Relaxed structures: P4/nmm TaMoN(001) on R3m MoS2(0001)

7 cells of TaMoN(001) on 8 of MoS2(0001), with [100] along [1-210]; the film is strained by +3.4% and +2.4% in the plane and −1.6% along its normal. The learned potential PET-MAD placed the film on the substrate, for up to three pairs of terminations. DFT then relaxed up to 6 Å on each side of the interface, with the rest of the substrate held and the rest of the film rigid, and the same atoms of each slab alone.

The interface (60 Mo, 28 N, 64 S and 28 Ta atoms), relaxed in r2SCAN+rVV10:
180
Lattice="3.1776 0 0 0 22.0148 0 0 0 51.2" pbc="T T F"
S 1.587 0.926 6.779
S 3.175 3.678 6.779
S 1.587 6.43 6.779
S 3.175 9.182 6.779
S 1.587 11.934 6.779
S 3.175 14.686 6.779
S 1.587 17.438 6.779
S 3.175 20.189 6.779
Mo 3.175 0.009 8.334
Mo 1.586 2.76 8.334
Mo 3.175 5.512 8.334
Mo 1.586 8.264 8.334
Mo 3.175 11.016 8.334
Mo 1.586 13.768 8.334
Mo 3.175 16.52 8.334
Mo 1.586 19.271 8.334
S 1.587 0.927 9.888
S 3.176 3.679 9.888
S 1.587 6.431 9.888
S 3.176 9.183 9.888
S 1.587 11.935 9.888
S 3.176 14.687 9.888
S 1.587 17.439 9.888
S 3.176 20.19 9.888
S 0 0 12.922
S 1.589 2.752 12.922
S 0 5.504 12.922
S 1.589 8.255 12.922
S 0 11.007 12.922
S 1.589 13.759 12.922
S 0 16.511 12.922
S 1.589 19.263 12.922
Mo 0 1.835 14.477
Mo 1.589 4.586 14.477
Mo 0 7.338 14.477
Mo 1.589 10.09 14.477
Mo 0 12.842 14.477
Mo 1.589 15.594 14.477
Mo 0 18.346 14.477
Mo 1.589 21.098 14.477
S 0 0 16.032
S 1.589 2.752 16.032
S 0 5.504 16.032
S 1.589 8.255 16.032
S 0 11.007 16.032
S 1.589 13.759 16.032
S 0 16.511 16.032
S 1.589 19.263 16.032
S 0 1.835 19.125
S 1.589 4.586 19.125
S 0 7.338 19.125
S 1.589 10.09 19.125
S 0 12.842 19.125
S 1.589 15.594 19.125
S 0 18.346 19.125
S 1.589 21.098 19.125
Mo 1.589 0.917 20.68
Mo 0 3.669 20.68
Mo 1.589 6.421 20.68
Mo 0 9.173 20.68
Mo 1.589 11.925 20.68
Mo 0 14.676 20.68
Mo 1.589 17.428 20.68
Mo 0 20.18 20.68
S 0 1.835 22.235
S 1.589 4.586 22.235
S 0 7.338 22.235
S 1.589 10.09 22.235
S 0 12.842 22.235
S 1.589 15.594 22.235
S 0 18.346 22.235
S 1.589 21.098 22.235
S 1.588 11.917 25.013
S 3.157 14.738 25.11
S 3.158 9.095 25.155
S 1.61 6.355 25.41
S 1.604 17.47 25.355
S 1.634 0.912 25.645
S 3.09 3.656 25.601
S 3.103 20.18 25.572
Mo 3.177 11.018 26.577
Mo 1.563 13.721 26.595
Mo 1.573 8.311 26.791
Mo 0.028 16.426 26.828
Mo 0.021 5.597 27.044
Mo 1.5 19.149 27.063
Mo 1.489 2.775 27.174
Mo 0.061 21.969 27.178
S 1.6 11.91 28.121
S 3.138 14.487 28.211
S 3.133 9.346 28.264
S 1.662 6.667 28.538
S 1.647 17.176 28.479
S 3.042 20.024 28.649
S 1.699 0.912 28.717
S 3.023 3.819 28.673
N 0.745 11.903 31.038
N 0.723 15.057 31.042
N 0.747 2.463 31.099
N 0.729 5.595 31.075
N 0.728 8.749 31.055
N 0.735 18.217 31.065
N 0.743 21.355 31.096
Ta 2.211 0.899 31.311
Ta 2.449 4.019 31.299
Ta 2.219 7.153 31.283
Ta 2.364 10.313 31.32
Ta 2.361 13.488 31.325
Ta 2.215 16.653 31.281
Ta 2.455 19.792 31.293
Mo 0.739 2.467 33.186
Mo 0.73 5.609 33.169
Mo 0.739 8.749 33.161
Mo 0.731 11.903 33.158
Mo 0.737 15.059 33.157
Mo 0.731 18.197 33.164
Mo 0.739 21.338 33.184
Mo 2.341 0.894 34.62
Mo 2.308 4.042 34.617
Mo 2.334 7.186 34.61
Mo 2.319 10.331 34.606
Mo 2.318 13.477 34.605
Mo 2.334 16.619 34.608
Mo 2.308 19.761 34.615
Ta 0.735 2.468 36.433
Ta 0.735 5.613 36.433
Ta 0.735 8.758 36.433
Ta 0.735 11.903 36.433
Ta 0.735 15.048 36.433
Ta 0.735 18.193 36.433
Ta 0.735 21.338 36.433
N 2.323 0.896 36.766
N 2.323 4.04 36.766
N 2.323 7.186 36.766
N 2.323 10.33 36.766
N 2.323 13.475 36.766
N 2.323 16.62 36.766
N 2.323 19.765 36.766
N 0.735 2.468 38.645
N 0.735 5.613 38.645
N 0.735 8.758 38.645
N 0.735 11.903 38.645
N 0.735 15.048 38.645
N 0.735 18.193 38.645
N 0.735 21.338 38.645
Ta 2.324 0.895 38.98
Ta 2.324 4.04 38.98
Ta 2.324 7.186 38.98
Ta 2.324 10.33 38.98
Ta 2.324 13.475 38.98
Ta 2.324 16.62 38.98
Ta 2.324 19.765 38.98
Mo 0.728 2.463 40.798
Mo 0.728 5.608 40.798
Mo 0.728 8.753 40.798
Mo 0.728 11.898 40.798
Mo 0.728 15.043 40.798
Mo 0.728 18.188 40.798
Mo 0.728 21.333 40.798
Mo 2.319 0.891 42.251
Mo 2.319 4.036 42.251
Mo 2.319 7.181 42.251
Mo 2.319 10.326 42.251
Mo 2.319 13.471 42.251
Mo 2.319 16.616 42.251
Mo 2.319 19.761 42.251
Ta 0.732 2.461 44.041
Ta 0.732 5.606 44.041
Ta 0.732 8.751 44.041
Ta 0.732 11.896 44.041
Ta 0.732 15.041 44.041
Ta 0.732 18.186 44.041
Ta 0.732 21.331 44.041
N 2.319 0.889 44.408
N 2.319 4.034 44.408
N 2.319 7.179 44.408
N 2.319 10.324 44.408
N 2.319 13.469 44.408
N 2.319 16.614 44.408
N 2.319 19.759 44.408

The strained slab of P4/nmm TaMoN(001) alone (28 Mo, 28 N and 28 Ta atoms), relaxed in r2SCAN+rVV10:
84
Lattice="3.1776 0 0 0 22.0148 0 0 0 26.88" pbc="T T F"
N 0.725 2.473 6.735
N 0.725 5.617 6.735
N 0.725 8.762 6.735
N 0.725 11.908 6.735
N 0.725 15.052 6.735
N 0.725 18.197 6.735
N 0.725 21.342 6.735
Ta 2.315 0.901 7.112
Ta 2.315 4.046 7.112
Ta 2.315 7.191 7.112
Ta 2.315 10.336 7.112
Ta 2.315 13.481 7.112
Ta 2.315 16.626 7.112
Ta 2.315 19.771 7.112
Mo 0.724 2.473 8.895
Mo 0.724 5.618 8.895
Mo 0.724 8.763 8.895
Mo 0.724 11.908 8.895
Mo 0.724 15.053 8.895
Mo 0.724 18.198 8.895
Mo 0.724 21.343 8.895
Mo 2.313 0.901 10.349
Mo 2.313 4.046 10.349
Mo 2.313 7.191 10.349
Mo 2.313 10.336 10.349
Mo 2.313 13.481 10.349
Mo 2.313 16.626 10.349
Mo 2.313 19.77 10.349
Ta 0.725 2.474 12.167
Ta 0.725 5.619 12.167
Ta 0.725 8.764 12.167
Ta 0.725 11.909 12.167
Ta 0.725 15.054 12.167
Ta 0.725 18.199 12.167
Ta 0.725 21.344 12.167
N 2.314 0.901 12.501
N 2.314 4.046 12.501
N 2.314 7.191 12.501
N 2.314 10.336 12.501
N 2.314 13.481 12.501
N 2.314 16.626 12.501
N 2.314 19.771 12.501
N 0.725 2.474 14.379
N 0.725 5.619 14.379
N 0.725 8.764 14.379
N 0.725 11.909 14.379
N 0.725 15.054 14.379
N 0.725 18.199 14.379
N 0.725 21.344 14.379
Ta 2.314 0.901 14.714
Ta 2.314 4.046 14.714
Ta 2.314 7.191 14.714
Ta 2.314 10.336 14.714
Ta 2.314 13.481 14.714
Ta 2.314 16.626 14.714
Ta 2.314 19.771 14.714
Mo 0.718 2.469 16.533
Mo 0.718 5.614 16.533
Mo 0.718 8.759 16.533
Mo 0.718 11.904 16.533
Mo 0.718 15.049 16.533
Mo 0.718 18.194 16.533
Mo 0.718 21.339 16.533
Mo 2.309 0.897 17.985
Mo 2.309 4.042 17.985
Mo 2.309 7.187 17.985
Mo 2.309 10.332 17.985
Mo 2.309 13.477 17.985
Mo 2.309 16.622 17.985
Mo 2.309 19.767 17.985
Ta 0.722 2.467 19.775
Ta 0.722 5.612 19.775
Ta 0.722 8.757 19.775
Ta 0.722 11.902 19.775
Ta 0.722 15.047 19.775
Ta 0.722 18.192 19.775
Ta 0.722 21.337 19.775
N 2.309 0.895 20.143
N 2.309 4.04 20.143
N 2.309 7.185 20.143
N 2.309 10.33 20.143
N 2.309 13.475 20.143
N 2.309 16.62 20.143
N 2.309 19.765 20.143
